Relaxed point defects in SiVFe2 (Fm-3m)

Each is one defect in a periodic cell, named by the atoms that it adds and removes. Nearby atoms may have rearranged, and its site needn't be the most stable one. Unless it was free, the lattice is the bulk crystal's, which may come from another functional.

One Fe vacancy (Fe31Si16V16, net moment 2.1 μB), relaxed in r2SCAN:
63
Lattice="5.6938 -5.6938 5.4964 5.6938 5.6938 5.4964 -5.6938 5.6938 5.4964" pbc="T T T"
Si 2.837 0.01 2.741
V 0.064 0.064 2.695
Si 0.01 2.837 2.741
V 2.783 2.783 2.695
V 2.856 -2.85 2.758
V -2.85 2.856 2.758
Fe 1.43 -1.424 4.122
Fe -1.424 1.43 4.122
Fe 1.423 1.423 4.122
Fe 4.244 4.244 4.099
Si 2.852 -2.848 5.5
Si 0.001 0.001 5.49
V 2.854 -0.007 5.502
Si 5.695 -0.005 5.5
Si 2.846 2.846 5.49
V 5.684 2.844 5.487
Si -2.848 2.852 5.5
V -0.007 2.854 5.502
Si -0.005 5.695 5.5
V 2.844 5.684 5.487
Fe 1.423 -1.423 6.87
Fe 4.277 -1.43 6.881
Fe 7.117 -1.413 6.87
Fe -1.423 1.423 6.87
Fe 1.423 1.423 6.87
Fe 4.27 1.423 6.87
Fe 7.117 1.423 6.87
Fe -1.43 4.277 6.881
Fe 1.423 4.27 6.87
Fe 4.277 4.277 6.859
Fe 7.117 4.26 6.87
Fe -1.413 7.117 6.87
Fe 1.423 7.117 6.87
Fe 4.26 7.117 6.87
V 2.854 2.854 8.239
Si 5.695 2.852 8.241
Si 2.852 5.695 8.241
Si 2.846 0.001 8.251
V 5.684 0.003 8.254
Si 0.001 2.846 8.251
V 0.003 5.684 8.254
Fe 4.244 -1.397 9.642
Fe 7.11 -1.422 9.618
Fe 1.423 1.423 9.619
Fe 4.271 1.43 9.619
Fe 7.117 1.423 9.619
Fe 9.963 1.417 9.619
Fe -1.397 4.244 9.642
Fe 1.43 4.271 9.619
Fe 4.296 4.296 9.595
Fe -1.422 7.11 9.618
Fe 1.423 7.117 9.619
Fe 1.417 9.963 9.619
Si 0.01 0.01 11
V 2.783 0.064 11.046
V 0.064 2.783 11.046
Si 2.837 2.837 11
V 5.697 2.856 10.983
V 2.856 5.697 10.983
Fe 4.264 4.264 12.356
Si 5.689 2.846 13.737
Si 2.846 5.689 13.737
V 5.687 5.687 13.736
